Relaxed point defects in BiAlO3 (R3c)

Each is one defect in a periodic cell, named by the atoms that it adds and removes. Nearby atoms may have rearranged, and its site needn't be the most stable one. Unless it was free, the lattice is the bulk crystal's, which may come from another functional.

One interstitial Bi atom (Al16Bi17O48, charge +4, atomic moments summing to 0.9 μB), loosely relaxed in r2SCAN:
81
Lattice="-5.3726 -9.3057 0 -10.7452 0 0 -5.3726 -3.1019 -8.9054" pbc="T T T"
Al -18.811 -10.866 -8.199
Al -13.42 -10.93 -8.184
Al -16.144 -6.193 -8.187
Al -10.715 -6.136 -8.011
O -14.712 -2.696 -7.355
O -12.006 -11.653 -7.284
O -17.388 -7.304 -7.293
O -14.785 -11.734 -7.233
O -13.527 -9.292 -7.179
O -8.443 -9.25 -7.214
O -14.641 -6.9 -7.239
O -9.198 -6.729 -7.222
O -10.964 -4.497 -7.25
O -5.633 -4.739 -7.12
O -17.448 -11.334 -7.015
O -11.928 -7.08 -6.973
Bi -10.761 -9.124 -6.854
Bi -16.083 -9.281 -6.826
Bi -13.348 -4.695 -6.809
Bi -7.947 -4.659 -6.793
Al -5.392 -3.167 -6.168
Al -8.087 -7.719 -5.995
Al -10.663 -3.102 -6.013
Al -13.404 -7.739 -5.899
O -10.57 -10.807 -5.248
O -17.541 -8.74 -5.064
O -7.764 -6.137 -5.067
O -14.949 -8.406 -5.03
O -9.651 -8.233 -5.036
O -9.44 -4.09 -5.02
O -14.826 -4.004 -4.994
O -12.169 -3.814 -5.024
Bi -18.291 -10.805 -4.927
O -16.031 -10.843 -4.922
O -12.226 -8.744 -4.878
O -13.39 -6.156 -4.927
O -6.801 -3.676 -4.895
Bi -15.991 -6.25 -4.557
Bi -10.742 -6.046 -4.573
Bi -13.29 -10.793 -4.545
Al -10.753 -9.059 -3.762
Al -8.107 -4.701 -3.843
Al -16.024 -9.305 -3.698
Al -13.392 -4.711 -3.706
Bi -4.663 -2.495 -3.493
O -9.287 -9.903 -2.872
O -9.361 -5.669 -2.852
O -14.541 -9.925 -2.776
O -16.282 -7.728 -2.816
O -13.47 -3.067 -2.758
O -6.539 -1.054 -2.848
O -17.335 -10.25 -2.716
O -14.8 -5.539 -2.706
O -6.745 -5.519 -2.735
O -11.951 -5.265 -2.734
O -8.246 -3.122 -2.658
O -10.989 -7.684 -2.649
Bi -8.003 -7.681 -2.352
Bi -13.325 -7.752 -2.285
Bi -10.785 -3.024 -2.303
Bi -6.264 -3.672 -1.74
Al -5.309 -6.391 -1.492
Al -10.779 -6.185 -1.531
Al -2.654 -1.549 -1.528
Al -8.163 -1.463 -1.43
O -8.122 -9.299 -0.56
O -13.091 -9.211 -0.583
O -6.799 -7.06 -0.573
O -10.511 -4.573 -0.567
O -4.328 -2.214 -0.611
O -14.829 -7.314 -0.547
O -9.378 -6.962 -0.521
O -12.263 -6.723 -0.481
O -12.209 -2.558 -0.515
O -9.654 -2.079 -0.534
O -5.257 -4.859 -0.272
Bi -16.132 -9.244 -0.169
O -7.009 -2.42 -0.236
Bi -5.168 -0.121 -0.206
Bi -13.419 -4.642 -0.113
Bi -8.38 -4.918 -0.008

One interstitial Bi atom (Al16Bi17O48, charge +2, atomic moments summing to 0.9 μB), loosely relaxed in r2SCAN:
81
Lattice="-5.3726 -9.3057 0 -10.7452 0 0 -5.3726 -3.1019 -8.9054" pbc="T T T"
Bi -18.294 -7.937 -8.836
Al -18.82 -10.91 -8.184
Al -13.449 -10.869 -8.205
Al -16.029 -6.157 -8.186
Al -10.814 -6.164 -8.05
O -17.238 -11.407 -7.28
O -11.849 -11.414 -7.309
O -16.223 -4.557 -7.309
O -18.993 -9.28 -7.189
O -12.07 -7.186 -7.173
O -14.62 -6.859 -7.234
O -11.068 -4.579 -7.223
O -9.278 -2.649 -7.215
O -13.694 -9.384 -7.08
O -17.343 -7.049 -7.061
O -9.329 -6.794 -7.088
O -14.62 -2.52 -7.131
Bi -10.72 -9.213 -6.857
Bi -8.183 -4.707 -6.889
Bi -16.107 -9.31 -6.78
Bi -13.482 -4.586 -6.846
Al -5.351 -3.099 -6.117
Al -13.453 -7.687 -6.004
Al -10.762 -3.131 -6.014
Al -8.085 -7.733 -5.883
O -6.845 -3.836 -5.139
O -12.288 -3.686 -5.119
O -15.892 -10.829 -5.044
O -10.567 -10.839 -4.982
O -17.517 -8.763 -4.996
O -12.158 -8.679 -4.997
O -14.869 -8.455 -4.965
O -9.535 -8.447 -4.978
O -13.178 -6.14 -5.03
O -9.528 -4.197 -5.036
O -14.895 -4.09 -4.957
Bi -13.68 -10.463 -4.812
O -7.859 -6.238 -4.841
Bi -8.1 -10.775 -4.595
Bi -10.814 -6.239 -4.592
Bi -5.495 -6.097 -4.561
Al -13.345 -4.68 -3.9
Al -8.209 -4.718 -3.784
Al -16.191 -9.23 -3.698
Al -10.744 -9.229 -3.747
Bi -6.104 -2.797 -3.292
O -13.326 -3.025 -2.904
O -14.674 -9.89 -2.777
O -10.906 -7.669 -2.796
O -5.654 -7.658 -2.776
O -14.618 -5.706 -2.801
O -11.893 -5.253 -2.837
O -6.539 -5.195 -2.783
O -8.261 -3.056 -2.847
O -17.365 -10.245 -2.748
O -12.083 -10.072 -2.699
O -9.268 -9.981 -2.748
O -9.305 -5.632 -2.654
Bi -10.857 -3.062 -2.359
Bi -13.487 -7.781 -2.328
Bi -8.179 -7.685 -2.342
Al -10.721 -6.23 -1.552
Bi -4.206 -3.79 -1.612
Al -5.51 -6.357 -1.456
Al -8.108 -1.525 -1.512
Al -2.606 -1.394 -1.497
O -12.263 -6.897 -0.613
O -7.035 -6.82 -0.598
O -6.765 -2.585 -0.56
O -12.105 -2.492 -0.568
O -9.505 -2.291 -0.598
O -13.26 -9.312 -0.47
O -7.752 -9.221 -0.521
O -14.895 -7.268 -0.548
O -9.556 -7.282 -0.509
O -10.68 -4.671 -0.485
O -4.029 -2.001 -0.288
Bi -16.169 -9.322 -0.152
Bi -10.794 -9.312 -0.156
O -5.436 -4.913 -0.21
Bi -7.937 -4.484 -0.196

O in place of one Al atom (Al15Bi16O49, charge +1), loosely relaxed in r2SCAN:
80
Lattice="-5.3726 -9.3057 0 -10.7452 0 0 -5.3726 -3.1019 -8.9054" pbc="T T T"
Bi -5.39 -3.06 -8.698
Al -18.704 -10.789 -8.228
Al -13.466 -10.809 -8.163
Al -16.132 -6.233 -8.214
Al -10.729 -6.198 -8.172
O -17.207 -11.399 -7.267
O -5.711 -4.709 -7.284
O -14.468 -2.602 -7.345
O -12.002 -11.302 -7.203
O -8.255 -9.258 -7.215
O -13.719 -9.203 -7.224
O -17.393 -7.231 -7.236
O -11.992 -7.234 -7.184
O -9.291 -6.867 -7.198
O -14.607 -6.784 -7.228
O -11.03 -4.608 -7.191
O -9.303 -2.555 -7.141
Bi -10.801 -9.19 -6.859
Bi -13.373 -4.647 -6.898
Bi -16.116 -9.275 -6.771
Bi -7.875 -4.563 -6.715
Al -8.109 -7.777 -5.981
Al -10.758 -3.078 -5.952
Al -13.455 -7.725 -5.95
O -4.987 -3.095 -5.526
O -12.383 -3.621 -5.056
O -15.964 -10.782 -4.965
O -12.133 -8.852 -5.016
O -17.539 -8.687 -4.963
O -9.6 -8.52 -5.009
O -14.938 -8.313 -4.974
O -7.882 -6.191 -4.983
O -13.193 -6.092 -5
O -15.005 -4.171 -5.028
O -7.111 -3.715 -4.881
O -9.66 -4.11 -4.847
O -4.886 -2.029 -4.75
Bi -13.398 -10.896 -4.572
Bi -18.648 -10.769 -4.509
Bi -5.505 -6.278 -4.512
Bi -10.709 -6.101 -4.55
Al -16.056 -9.292 -3.705
Al -8.124 -4.661 -3.653
Al -13.352 -4.646 -3.682
Al -10.756 -9.151 -3.634
O -6.581 -1.069 -2.869
O -17.39 -10.248 -2.758
O -14.579 -9.886 -2.762
O -9.271 -9.892 -2.771
O -5.584 -7.682 -2.768
O -14.691 -5.594 -2.796
O -6.578 -5.275 -2.757
O -11.858 -5.183 -2.8
O -2.932 -3.014 -2.829
O -11.037 -7.653 -2.724
O -9.311 -5.715 -2.726
O -8.317 -3.056 -2.69
Bi -8.031 -7.778 -2.252
Bi -13.505 -7.724 -2.295
Bi -5.367 -3.113 -2.276
Bi -10.705 -3.038 -2.292
Al -10.747 -6.187 -1.51
Al -5.387 -6.191 -1.492
Al -2.698 -1.562 -1.493
Al -8.059 -1.531 -1.511
O -13.071 -9.227 -0.62
O -6.914 -6.785 -0.557
O -12.259 -6.72 -0.565
O -12.184 -2.614 -0.603
O -7.895 -9.281 -0.505
O -14.832 -7.165 -0.55
O -9.513 -7.215 -0.505
O -10.463 -4.595 -0.548
O -5.183 -4.626 -0.506
O -6.799 -2.536 -0.509
O -4.195 -2.197 -0.544
O -9.548 -2.121 -0.519
Bi -10.657 -9.285 -0.071
Bi -8.09 -4.618 -0.095
Bi -2.711 -4.634 -0.073

O in place of one Al atom (Al15Bi16O49, charge +3), loosely relaxed in r2SCAN:
80
Lattice="-5.3726 -9.3057 0 -10.7452 0 0 -5.3726 -3.1019 -8.9054" pbc="T T T"
Bi -5.376 -3.092 -8.569
Al -18.72 -10.874 -8.247
Al -13.466 -10.781 -8.228
Al -16.173 -6.25 -8.214
Al -10.741 -6.188 -8.127
O -17.227 -11.426 -7.258
O -11.943 -11.215 -7.311
O -8.343 -9.303 -7.284
O -13.72 -9.197 -7.256
O -5.766 -4.711 -7.257
O -14.495 -2.644 -7.293
O -17.391 -7.264 -7.223
O -11.988 -7.232 -7.197
O -9.285 -6.868 -7.182
O -14.61 -6.699 -7.225
O -10.967 -4.602 -7.193
O -9.232 -2.584 -7.194
Bi -10.74 -9.175 -6.883
Bi -16.119 -9.292 -6.824
Bi -8.041 -4.637 -6.76
Bi -13.475 -4.624 -6.74
Al -8.085 -7.795 -5.977
Al -13.429 -7.748 -5.975
Al -10.722 -3.108 -5.983
O -10.457 -10.924 -4.963
O -15.863 -10.799 -5.024
O -12.158 -8.859 -4.999
O -17.574 -8.833 -5.033
O -9.588 -8.478 -4.998
O -14.97 -8.293 -5.038
O -7.828 -6.207 -4.953
O -12.233 -3.637 -4.966
O -7.219 -3.633 -4.975
O -13.058 -6.233 -4.911
O -14.714 -4.39 -4.916
O -9.578 -4.147 -4.891
Bi -5.438 -6.174 -4.656
O -5.342 -2.864 -4.74
Bi -18.639 -10.863 -4.59
Bi -13.496 -10.801 -4.638
Bi -10.725 -6.183 -4.555
Al -16.102 -9.262 -3.767
Al -10.72 -9.245 -3.659
Al -13.397 -4.726 -3.651
Al -8.127 -4.614 -3.659
O -5.725 -7.64 -2.871
O -14.557 -9.821 -2.839
O -11.845 -5.205 -2.758
O -6.471 -5.058 -2.822
O -3.041 -3.1 -2.754
O -11.99 -1.074 -2.847
O -6.537 -1.143 -2.823
O -9.23 -9.922 -2.725
O -11.014 -7.696 -2.749
O -9.259 -5.713 -2.695
O -14.638 -5.745 -2.647
O -8.398 -3.035 -2.644
Bi -13.419 -7.748 -2.404
Bi -8.059 -7.742 -2.385
Bi -10.744 -3.108 -2.375
Bi -5.351 -3.103 -2.23
Al -5.406 -6.249 -1.564
Al -8.072 -1.49 -1.551
Al -10.734 -6.208 -1.494
Al -2.642 -1.583 -1.528
O -7.003 -6.694 -0.673
O -13.034 -9.217 -0.648
O -15.067 -7.482 -0.557
O -12.319 -6.733 -0.579
O -12.183 -2.672 -0.61
O -7.528 -9.319 -0.546
O -9.523 -7.302 -0.523
O -5.164 -4.654 -0.526
O -10.415 -4.582 -0.532
O -6.777 -2.528 -0.547
O -4.164 -2.19 -0.52
O -9.679 -1.817 -0.527
Bi -10.744 -9.326 -0.097
Bi -13.448 -4.643 -0.108
Bi -8.061 -4.618 -0.127

O in place of one Al atom (Al15Bi16O49, charge -1), loosely relaxed in r2SCAN:
80
Lattice="-5.3726 -9.3057 0 -10.7452 0 0 -5.3726 -3.1019 -8.9054" pbc="T T T"
Bi -5.375 -3.073 -8.698
Al -18.735 -10.825 -8.24
Al -13.497 -10.806 -8.222
Al -16.118 -6.249 -8.197
Al -10.735 -6.189 -8.146
O -17.24 -11.417 -7.27
O -12.013 -11.294 -7.296
O -13.716 -9.202 -7.27
O -14.522 -2.547 -7.281
O -8.278 -9.251 -7.249
O -17.375 -7.256 -7.238
O -11.981 -7.245 -7.203
O -14.613 -6.796 -7.182
O -9.242 -6.816 -7.204
O -5.648 -4.724 -7.226
O -10.979 -4.593 -7.216
O -9.305 -2.539 -7.172
Bi -10.779 -9.325 -6.875
Bi -16.125 -9.291 -6.772
Bi -7.905 -4.587 -6.763
Bi -13.594 -4.528 -6.75
Al -13.42 -7.752 -5.959
Al -8.088 -7.766 -5.974
Al -10.734 -3.122 -5.98
O -12.147 -8.862 -5.052
O -15.977 -10.815 -4.972
O -10.47 -10.788 -5.018
O -17.551 -8.744 -4.989
O -14.924 -8.384 -4.989
O -9.581 -8.426 -5.003
O -7.795 -6.144 -5.016
O -12.269 -3.672 -5.035
O -7.165 -3.609 -4.955
O -5.355 -2.812 -4.968
O -13.076 -6.256 -4.892
O -14.728 -4.332 -4.898
O -9.569 -4.128 -4.908
Bi -13.495 -10.814 -4.553
Bi -10.744 -6.183 -4.572
Bi -5.395 -6.158 -4.568
Bi -18.644 -10.851 -4.521
Al -16.11 -9.264 -3.712
Al -10.745 -9.255 -3.688
Al -13.372 -4.689 -3.68
Al -8.114 -4.649 -3.684
O -17.408 -10.259 -2.774
O -9.277 -9.935 -2.755
O -11.018 -7.69 -2.783
O -5.612 -7.666 -2.786
O -11.839 -5.202 -2.79
O -6.507 -5.192 -2.828
O -2.883 -3.042 -2.784
O -6.634 -1.065 -2.842
O -14.644 -9.911 -2.745
O -14.639 -5.68 -2.692
O -9.273 -5.714 -2.733
O -8.345 -3.06 -2.701
Bi -8.05 -7.784 -2.296
Bi -13.472 -7.748 -2.308
Bi -10.713 -3.06 -2.276
Bi -5.346 -3.105 -2.28
Al -10.737 -6.201 -1.528
Al -5.369 -6.207 -1.516
Al -2.686 -1.555 -1.494
Al -8.052 -1.548 -1.5
O -13.102 -9.252 -0.598
O -12.272 -6.754 -0.595
O -6.941 -6.74 -0.625
O -12.159 -2.568 -0.556
O -7.874 -9.266 -0.53
O -14.867 -7.218 -0.532
O -9.525 -7.231 -0.543
O -10.469 -4.61 -0.546
O -5.152 -4.637 -0.505
O -6.758 -2.534 -0.535
O -9.521 -2.169 -0.498
O -4.153 -2.201 -0.518
Bi -8.064 -4.573 -0.083
Bi -2.719 -4.633 -0.075
Bi -5.338 -0.036 -0.068

O in place of one Al atom (Al15Bi16O49, charge -3), loosely relaxed in r2SCAN:
80
Lattice="-5.3726 -9.3057 0 -10.7452 0 0 -5.3726 -3.1019 -8.9054" pbc="T T T"
Bi -5.37 -3.059 -8.774
Al -18.748 -10.82 -8.259
Al -13.514 -10.816 -8.23
Al -16.122 -6.271 -8.24
Al -10.746 -6.178 -8.186
O -19.955 -11.802 -7.293
O -12.123 -11.523 -7.295
O -17.267 -11.391 -7.278
O -8.325 -9.232 -7.278
O -17.376 -7.239 -7.265
O -13.65 -9.245 -7.23
O -11.959 -7.245 -7.18
O -14.598 -6.841 -7.206
O -9.248 -6.799 -7.249
O -16.281 -4.746 -7.236
O -10.986 -4.581 -7.232
O -9.349 -2.523 -7.178
Bi -10.717 -9.262 -6.848
Bi -16.101 -9.304 -6.74
Bi -13.787 -4.533 -6.703
Bi -7.762 -4.373 -6.714
Al -8.068 -7.705 -6.019
Al -10.779 -3.111 -5.973
Al -13.406 -7.748 -5.936
O -9.578 -8.363 -5.07
O -12.357 -3.649 -5.052
O -15.97 -10.793 -5
O -10.882 -10.573 -4.988
O -12.198 -8.752 -4.963
O -17.52 -8.662 -5.027
O -14.915 -8.373 -4.987
O -7.847 -6.131 -5.019
O -13.019 -6.281 -4.867
O -9.646 -4.079 -4.864
O -14.778 -4.54 -4.823
O -7.07 -3.684 -4.832
O -4.749 -2.459 -4.718
Bi -18.75 -10.894 -4.568
Bi -13.284 -10.86 -4.59
Bi -5.496 -6.235 -4.594
Bi -10.73 -6.146 -4.623
Al -16.095 -9.322 -3.729
Al -10.761 -9.204 -3.709
Al -13.387 -4.764 -3.683
Al -8.126 -4.66 -3.689
O -17.418 -10.267 -2.772
O -14.625 -9.95 -2.752
O -9.296 -9.928 -2.818
O -11.002 -7.678 -2.769
O -5.577 -7.718 -2.772
O -6.516 -5.289 -2.79
O -11.814 -5.178 -2.809
O -2.902 -3.069 -2.785
O -6.62 -1.088 -2.759
O -9.268 -5.726 -2.732
O -8.335 -3.108 -2.65
O -14.563 -5.711 -2.568
Bi -5.309 -3.108 -2.476
Bi -13.479 -7.768 -2.34
Bi -8.042 -7.795 -2.304
Bi -10.682 -3.04 -2.326
Al -10.737 -6.193 -1.537
Al -5.352 -6.223 -1.507
Al -8.044 -1.575 -1.486
Al -2.691 -1.56 -1.526
O -13.107 -9.267 -0.583
O -7.948 -9.281 -0.573
O -12.29 -6.751 -0.614
O -6.904 -6.834 -0.595
O -10.462 -4.595 -0.578
O -12.167 -2.549 -0.562
O -4.188 -2.219 -0.594
O -14.881 -7.285 -0.532
O -9.52 -7.208 -0.54
O -6.8 -2.576 -0.485
O -9.534 -2.161 -0.506
O -5.159 -4.705 -0.441
Bi -8.012 -4.569 -0.081
Bi -2.77 -4.583 -0.118
Bi -5.362 -0.054 -0.056

O in place of one Al atom (Al15Bi16O49, charge -5), loosely relaxed in r2SCAN:
80
Lattice="-5.3726 -9.3057 0 -10.7452 0 0 -5.3726 -3.1019 -8.9054" pbc="T T T"
O -11.463 -10.495 -8.608
Al -18.703 -10.84 -8.27
Al -13.376 -10.779 -8.237
Al -16.13 -6.261 -8.175
Al -10.731 -6.254 -8.063
O -20.006 -11.719 -7.284
O -17.278 -11.465 -7.256
O -13.754 -9.202 -7.29
O -16.264 -4.643 -7.288
O -18.95 -9.276 -7.224
O -17.381 -7.218 -7.213
O -12.001 -7.245 -7.163
O -9.399 -2.59 -7.223
O -9.246 -6.877 -7.128
O -10.993 -4.664 -7.137
O -14.682 -6.768 -7.048
O -12.419 -11.409 -6.694
Bi -16.119 -9.347 -6.693
Bi -13.796 -4.543 -6.713
Bi -7.685 -4.285 -6.673
Bi -10.64 -9.83 -6.649
Al -13.364 -7.796 -5.948
Al -8.034 -7.72 -5.907
Al -10.765 -3.171 -5.95
O -15.938 -10.839 -4.988
O -12.169 -8.913 -4.981
O -17.494 -8.742 -4.962
O -12.301 -3.669 -4.997
O -14.882 -8.428 -4.916
O -13.052 -6.272 -4.912
O -7.75 -6.173 -4.895
O -9.577 -4.105 -4.85
O -9.444 -8.328 -4.801
O -14.762 -4.256 -4.832
O -10.39 -10.819 -4.691
Bi -10.675 -6.239 -4.667
O -6.995 -3.699 -4.728
Bi -7.924 -1.62 -4.619
Bi -13.466 -1.64 -4.463
Bi -16.052 -6.132 -4.439
Al -16.116 -9.332 -3.682
Al -10.731 -9.328 -3.657
Al -13.318 -4.726 -3.727
Al -8.069 -4.705 -3.656
O -11.026 -7.723 -2.799
O -9.323 -5.782 -2.803
O -14.521 -5.731 -2.757
O -11.802 -5.201 -2.787
O -6.376 -5.167 -2.798
O -13.618 -3.081 -2.741
O -6.669 -1.075 -2.743
O -12.045 -1.007 -2.737
O -14.721 -9.968 -2.611
O -5.659 -7.727 -2.637
O -8.318 -3.202 -2.552
O -9.295 -9.955 -2.542
Bi -8.185 -7.794 -2.445
Bi -13.463 -7.74 -2.379
Bi -10.667 -3.129 -2.314
Bi -5.316 -3.137 -2.307
Al -10.739 -6.264 -1.528
Al -8.027 -1.578 -1.493
Al -2.631 -1.564 -1.413
Al -5.589 -6.352 -1.245
O -7.463 -6.352 -1.015
O -9.598 -7.412 -0.566
O -14.683 -7.219 -0.647
O -12.232 -6.799 -0.607
O -12.082 -2.604 -0.553
O -13.163 -9.308 -0.523
O -10.443 -4.675 -0.537
O -5.156 -4.701 -0.478
O -6.657 -2.514 -0.53
O -7.702 -9.3 -0.403
O -9.442 -2.269 -0.441
O -4.056 -2.302 -0.437
Bi -15.963 -9.328 -0.153
Bi -8.077 -4.46 -0.056
Bi -2.788 -4.634 -0.002
Bi -5.347 -0.117 -0.027

O in place of one Al atom (Al15Bi16O49, charge +2, atomic moments summing to 0.9 μB), loosely relaxed in r2SCAN:
80
Lattice="-5.3726 -9.3057 0 -10.7452 0 0 -5.3726 -3.1019 -8.9054" pbc="T T T"
Bi -5.376 -3.102 -8.56
Al -18.717 -10.873 -8.248
Al -13.472 -10.78 -8.234
Al -16.17 -6.255 -8.211
Al -10.738 -6.185 -8.137
O -17.229 -11.429 -7.262
O -11.958 -11.232 -7.31
O -8.339 -9.301 -7.288
O -13.723 -9.198 -7.265
O -14.501 -2.629 -7.292
O -17.389 -7.271 -7.232
O -11.991 -7.221 -7.188
O -9.278 -6.862 -7.182
O -14.614 -6.712 -7.225
O -5.751 -4.72 -7.244
O -10.959 -4.602 -7.19
O -9.238 -2.579 -7.203
Bi -10.744 -9.181 -6.881
Bi -16.118 -9.295 -6.803
Bi -13.486 -4.623 -6.725
Bi -8.046 -4.635 -6.748
Al -8.084 -7.8 -5.982
Al -13.434 -7.748 -5.972
Al -10.722 -3.107 -5.983
O -10.46 -10.862 -4.992
O -15.885 -10.806 -5.018
O -17.57 -8.821 -5.03
O -12.159 -8.848 -5.015
O -9.585 -8.462 -4.996
O -14.96 -8.317 -5.034
O -7.83 -6.204 -4.972
O -12.232 -3.651 -4.985
O -7.207 -3.637 -4.964
O -13.068 -6.249 -4.895
O -14.713 -4.375 -4.907
O -9.571 -4.138 -4.894
O -5.347 -2.833 -4.861
Bi -18.634 -10.878 -4.574
Bi -13.487 -10.794 -4.62
Bi -10.739 -6.187 -4.555
Bi -5.449 -6.17 -4.634
Al -16.102 -9.267 -3.762
Al -10.724 -9.247 -3.663
Al -8.125 -4.62 -3.651
Al -13.397 -4.721 -3.648
O -5.703 -7.652 -2.864
O -14.571 -9.843 -2.834
O -11.022 -7.692 -2.762
O -11.838 -5.201 -2.767
O -6.494 -5.133 -2.829
O -2.967 -3.075 -2.776
O -11.996 -1.052 -2.845
O -6.582 -1.101 -2.841
O -9.237 -9.915 -2.714
O -9.262 -5.722 -2.706
O -14.634 -5.726 -2.622
O -8.377 -3.049 -2.624
Bi -13.425 -7.746 -2.399
Bi -8.057 -7.744 -2.384
Bi -10.744 -3.105 -2.37
Bi -5.35 -3.104 -2.254
Al -5.415 -6.243 -1.559
Al -10.734 -6.21 -1.508
Al -2.642 -1.588 -1.524
Al -8.061 -1.49 -1.542
O -7.002 -6.713 -0.665
O -13.044 -9.211 -0.644
O -12.317 -6.731 -0.584
O -12.167 -2.668 -0.606
O -7.527 -9.318 -0.543
O -15.071 -7.48 -0.547
O -9.526 -7.308 -0.537
O -5.176 -4.673 -0.498
O -10.412 -4.588 -0.536
O -6.779 -2.512 -0.525
O -4.14 -2.189 -0.506
O -9.669 -1.828 -0.519
Bi -13.466 -4.636 -0.118
Bi -8.048 -4.614 -0.124
Bi -5.371 -0.041 -0.101

O in place of one Al atom (Al15Bi16O49, charge -2, atomic moments summing to 0.9 μB), loosely relaxed in r2SCAN:
80
Lattice="-5.3726 -9.3057 0 -10.7452 0 0 -5.3726 -3.1019 -8.9054" pbc="T T T"
Bi -5.357 -3.059 -8.773
Al -18.746 -10.817 -8.251
Al -13.508 -10.831 -8.231
Al -16.118 -6.266 -8.241
Al -10.751 -6.173 -8.158
O -19.952 -11.805 -7.286
O -12.135 -11.555 -7.283
O -17.262 -11.395 -7.276
O -8.301 -9.236 -7.262
O -17.385 -7.238 -7.272
O -13.661 -9.25 -7.242
O -11.972 -7.242 -7.182
O -14.608 -6.852 -7.215
O -9.279 -6.853 -7.237
O -16.28 -4.745 -7.249
O -11.004 -4.583 -7.23
O -9.361 -2.519 -7.177
Bi -10.681 -9.2 -6.862
Bi -16.086 -9.298 -6.755
Bi -13.739 -4.531 -6.733
Bi -7.723 -4.351 -6.744
Al -8.066 -7.705 -6.008
Al -10.771 -3.124 -5.979
Al -13.41 -7.756 -5.938
O -9.579 -8.399 -5.059
O -12.356 -3.654 -5.061
O -16.003 -10.8 -4.993
O -10.852 -10.692 -5.035
O -12.168 -8.787 -4.99
O -17.511 -8.661 -5.017
O -14.906 -8.389 -4.992
O -7.837 -6.151 -5.002
O -13.096 -6.246 -4.896
O -14.829 -4.452 -4.871
O -9.646 -4.088 -4.859
O -7.049 -3.698 -4.836
Bi -13.304 -10.887 -4.559
Bi -18.62 -10.841 -4.572
Bi -5.507 -6.241 -4.566
Bi -10.755 -6.117 -4.601
O -4.677 -2.419 -4.607
Al -16.06 -9.304 -3.72
Al -10.761 -9.209 -3.705
Al -13.411 -4.712 -3.688
Al -8.131 -4.672 -3.703
O -17.399 -10.26 -2.777
O -14.61 -9.942 -2.753
O -9.276 -9.899 -2.823
O -11.016 -7.679 -2.768
O -5.573 -7.716 -2.77
O -6.542 -5.295 -2.776
O -11.844 -5.187 -2.814
O -2.902 -3.054 -2.796
O -6.614 -1.076 -2.782
O -9.297 -5.722 -2.747
O -8.316 -3.097 -2.673
O -14.617 -5.677 -2.622
Bi -8.056 -7.803 -2.302
Bi -13.477 -7.736 -2.338
Bi -5.369 -3.155 -2.319
Bi -10.683 -3.058 -2.326
Al -10.743 -6.198 -1.54
Al -5.366 -6.241 -1.505
Al -8.052 -1.556 -1.494
Al -2.705 -1.572 -1.537
O -13.108 -9.254 -0.591
O -7.948 -9.291 -0.58
O -6.9 -6.844 -0.572
O -12.286 -6.744 -0.608
O -10.466 -4.603 -0.578
O -12.169 -2.567 -0.578
O -4.191 -2.224 -0.573
O -14.869 -7.259 -0.53
O -9.519 -7.21 -0.543
O -5.187 -4.691 -0.47
O -6.791 -2.57 -0.507
O -9.532 -2.167 -0.519
Bi -8.038 -4.604 -0.07
Bi -2.74 -4.58 -0.113
Bi -5.36 -0.045 -0.064

O in place of one Al atom (Al15Bi16O49, charge -4, atomic moments summing to 0.9 μB), relaxed in r2SCAN:
80
Lattice="-5.3726 -9.3057 0 -10.7452 0 0 -5.3726 -3.1019 -8.9054" pbc="T T T"
Bi -10.787 -3.273 -8.904
O -11.775 -10.51 -8.544
Al -18.745 -10.84 -8.24
Al -16.11 -6.265 -8.181
Al -13.529 -10.894 -8.061
Al -10.705 -6.263 -8.107
O -20.096 -11.698 -7.301
O -13.778 -9.212 -7.266
O -16.283 -4.666 -7.267
O -17.361 -11.512 -7.198
O -18.965 -9.271 -7.22
O -11.969 -7.308 -7.221
O -17.33 -7.239 -7.171
O -9.207 -6.85 -7.162
O -11.023 -4.674 -7.155
O -9.471 -2.586 -7.189
O -14.62 -6.746 -7.091
Bi -16.155 -9.367 -6.692
Bi -13.803 -4.494 -6.698
Bi -7.694 -4.367 -6.658
O -12.439 -11.453 -6.647
Bi -10.688 -9.786 -6.645
Al -13.371 -7.801 -5.954
Al -8.052 -7.742 -5.914
Al -10.797 -3.185 -5.911
O -15.942 -10.856 -4.955
O -12.159 -8.887 -4.979
O -17.519 -8.778 -4.964
O -14.899 -8.435 -4.973
O -12.31 -3.697 -4.959
O -13.052 -6.288 -4.909
O -7.725 -6.168 -4.929
O -9.456 -8.324 -4.825
O -14.774 -4.274 -4.812
O -9.598 -4.138 -4.835
O -10.402 -10.795 -4.702
O -7.029 -3.692 -4.741
Bi -16.09 -6.168 -4.6
Bi -10.7 -6.234 -4.616
Bi -7.932 -1.633 -4.589
Bi -13.462 -1.614 -4.447
Al -16.103 -9.332 -3.696
Al -10.708 -9.302 -3.66
Al -13.337 -4.746 -3.708
Al -8.064 -4.696 -3.655
O -6.303 -5.115 -2.914
O -10.983 -7.72 -2.757
O -5.587 -7.701 -2.772
O -11.798 -5.235 -2.771
O -14.531 -5.76 -2.72
O -9.237 -5.784 -2.734
O -2.891 -3.091 -2.712
O -12.03 -0.998 -2.703
O -6.67 -1.02 -2.713
O -14.705 -9.936 -2.614
O -9.266 -9.948 -2.581
O -8.327 -3.17 -2.578
Bi -13.431 -7.825 -2.35
Bi -5.308 -3.052 -2.363
Bi -8.1 -7.805 -2.345
Bi -10.685 -3.128 -2.302
Al -5.269 -6.156 -1.595
Al -10.71 -6.268 -1.493
Al -8.059 -1.594 -1.48
Al -2.651 -1.571 -1.399
O -7.033 -6.305 -1.105
O -14.777 -7.23 -0.628
O -12.216 -6.856 -0.572
O -5.033 -4.613 -0.562
O -13.206 -9.313 -0.505
O -9.442 -7.323 -0.544
O -10.474 -4.673 -0.52
O -12.125 -2.622 -0.523
O -6.706 -2.533 -0.523
O -9.5 -2.249 -0.466
O -7.763 -9.343 -0.382
O -4.124 -2.202 -0.442
Bi -16.038 -9.284 -0.146
Bi -2.726 -4.629 -0.007
Bi -8.04 -4.523 -0.04
